Relaxed structures: Mg3HgS4

A uniaxial stress strained Mg3HgS4 along [001]. Positive strain is tensile. The atoms and the rest of the lattice relaxed, so that the only stress is the imposed one.

Mg3HgS4 (P-43m), relaxed in MS0 (VASP):
{"group": "P-43m", "cell": {"a": 5.718}, "sites": [["Hg", "1a", 0, 0, 0], ["Mg", "3c", 0, 0.5, 0.5], ["S", "4e", 0.2589, 0.2589, 0.2589]]}

Mg3HgS4 (P-43m), -0.75% uniaxial strain along [001], relaxed in r2SCAN (VASP):
{"group": "P-42m", "cell": {"a": 5.737, "c": 5.676}, "sites": [["Hg", "1a", 0, 0, 0], ["Mg", "1d", 0.5, 0.5, 0], ["Mg", "2f", 0, 0.5, 0.5], ["S", "4n", 0.2592, 0.2592, 0.2594]]}

Mg3HgS4 (P-43m), -0.75% uniaxial strain along [001], relaxed in PBEsol (Quantum ESPRESSO):
{"group": "P-42m", "cell": {"a": 5.721, "c": 5.66}, "sites": [["Hg", "1a", 0, 0, 0], ["Mg", "1d", 0.5, 0.5, 0], ["Mg", "2f", 0, 0.5, 0.5], ["S", "4n", 0.2578, 0.2578, 0.258]]}

Mg3HgS4 (P-43m), -0.75% uniaxial strain along [001], relaxed in LDA (GPAW):
{"group": "P-42m", "cell": {"a": 5.662, "c": 5.602}, "sites": [["Hg", "1a", 0, 0, 0], ["Mg", "1d", 0.5, 0.5, 0], ["Mg", "2f", 0, 0.5, 0.5], ["S", "4n", 0.2579, 0.2579, 0.2581]]}

Mg3HgS4 (P-43m), -0.75% uniaxial strain along [001], relaxed in MS0 (VASP):
{"group": "P-42m", "cell": {"a": 5.735, "c": 5.675}, "sites": [["Hg", "1a", 0, 0, 0], ["Mg", "1d", 0.5, 0.5, 0], ["Mg", "2f", 0, 0.5, 0.5], ["S", "4n", 0.2589, 0.2589, 0.259]]}

Mg3HgS4 (P-43m), -1.5% uniaxial strain along [001], relaxed in r2SCAN (VASP):
{"group": "P-42m", "cell": {"a": 5.755, "c": 5.633}, "sites": [["Hg", "1a", 0, 0, 0], ["Mg", "1d", 0.5, 0.5, 0], ["Mg", "2f", 0, 0.5, 0.5], ["S", "4n", 0.2592, 0.2592, 0.2595]]}

Mg3HgS4 (P-43m), -1.5% uniaxial strain along [001], relaxed in PBEsol (Quantum ESPRESSO):
{"group": "P-42m", "cell": {"a": 5.739, "c": 5.617}, "sites": [["Hg", "1a", 0, 0, 0], ["Mg", "1d", 0.5, 0.5, 0], ["Mg", "2f", 0, 0.5, 0.5], ["S", "4n", 0.2577, 0.2577, 0.2581]]}

Mg3HgS4 (P-43m), -1.5% uniaxial strain along [001], relaxed in LDA (GPAW):
{"group": "P-42m", "cell": {"a": 5.68, "c": 5.559}, "sites": [["Hg", "1a", 0, 0, 0], ["Mg", "1d", 0.5, 0.5, 0], ["Mg", "2f", 0, 0.5, 0.5], ["S", "4n", 0.2579, 0.2579, 0.2583]]}

Mg3HgS4 (P-43m), -1.5% uniaxial strain along [001], relaxed in MS0 (VASP):
{"group": "P-42m", "cell": {"a": 5.753, "c": 5.632}, "sites": [["Hg", "1a", 0, 0, 0], ["Mg", "1d", 0.5, 0.5, 0], ["Mg", "2f", 0, 0.5, 0.5], ["S", "4n", 0.2588, 0.2588, 0.2592]]}

Mg3HgS4 (P-43m), -2.25% uniaxial strain along [001], relaxed in r2SCAN (VASP):
{"group": "P-42m", "cell": {"a": 5.773, "c": 5.59}, "sites": [["Hg", "1a", 0, 0, 0], ["Mg", "1d", 0.5, 0.5, 0], ["Mg", "2f", 0, 0.5, 0.5], ["S", "4n", 0.2591, 0.2591, 0.2597]]}

Mg3HgS4 (P-43m), -2.25% uniaxial strain along [001], relaxed in PBEsol (Quantum ESPRESSO):
{"group": "P-42m", "cell": {"a": 5.758, "c": 5.575}, "sites": [["Hg", "1a", 0, 0, 0], ["Mg", "1d", 0.5, 0.5, 0], ["Mg", "2f", 0, 0.5, 0.5], ["S", "4n", 0.2577, 0.2577, 0.2583]]}

Mg3HgS4 (P-43m), -2.25% uniaxial strain along [001], relaxed in LDA (GPAW):
{"group": "P-42m", "cell": {"a": 5.698, "c": 5.517}, "sites": [["Hg", "1a", 0, 0, 0], ["Mg", "1d", 0.5, 0.5, 0], ["Mg", "2f", 0, 0.5, 0.5], ["S", "4n", 0.2578, 0.2578, 0.2584]]}

Mg3HgS4 (P-43m), -2.25% uniaxial strain along [001], relaxed in MS0 (VASP):
{"group": "P-42m", "cell": {"a": 5.771, "c": 5.589}, "sites": [["Hg", "1a", 0, 0, 0], ["Mg", "1d", 0.5, 0.5, 0], ["Mg", "2f", 0, 0.5, 0.5], ["S", "4n", 0.2588, 0.2588, 0.2593]]}

Mg3HgS4 (P-43m), -2.25% uniaxial strain along [001], other dimensions held, relaxed in r2SCAN (VASP):
{"group": "P-42m", "cell": {"a": 5.719, "c": 5.59}, "sites": [["Hg", "1a", 0, 0, 0], ["Mg", "1d", 0.5, 0.5, 0], ["Mg", "2f", 0, 0.5, 0.5], ["S", "4n", 0.2593, 0.2593, 0.2597]]}

Mg3HgS4 (P-43m), -2.25% uniaxial strain along [001], other dimensions held, relaxed in PBEsol (Quantum ESPRESSO):
{"group": "P-42m", "cell": {"a": 5.703, "c": 5.575}, "sites": [["Hg", "1a", 0, 0, 0], ["Mg", "1d", 0.5, 0.5, 0], ["Mg", "2f", 0, 0.5, 0.5], ["S", "4n", 0.2579, 0.2579, 0.2584]]}

Mg3HgS4 (P-43m), -2.25% uniaxial strain along [001], other dimensions held, relaxed in LDA (GPAW):
{"group": "P-42m", "cell": {"a": 5.644, "c": 5.517}, "sites": [["Hg", "1a", 0, 0, 0], ["Mg", "1d", 0.5, 0.5, 0], ["Mg", "2f", 0, 0.5, 0.5], ["S", "4n", 0.2581, 0.2581, 0.2585]]}

Mg3HgS4 (P-43m), -2.25% uniaxial strain along [001], other dimensions held, relaxed in MS0 (VASP):
{"group": "P-42m", "cell": {"a": 5.718, "c": 5.589}, "sites": [["Hg", "1a", 0, 0, 0], ["Mg", "1d", 0.5, 0.5, 0], ["Mg", "2f", 0, 0.5, 0.5], ["S", "4n", 0.2589, 0.2589, 0.2593]]}
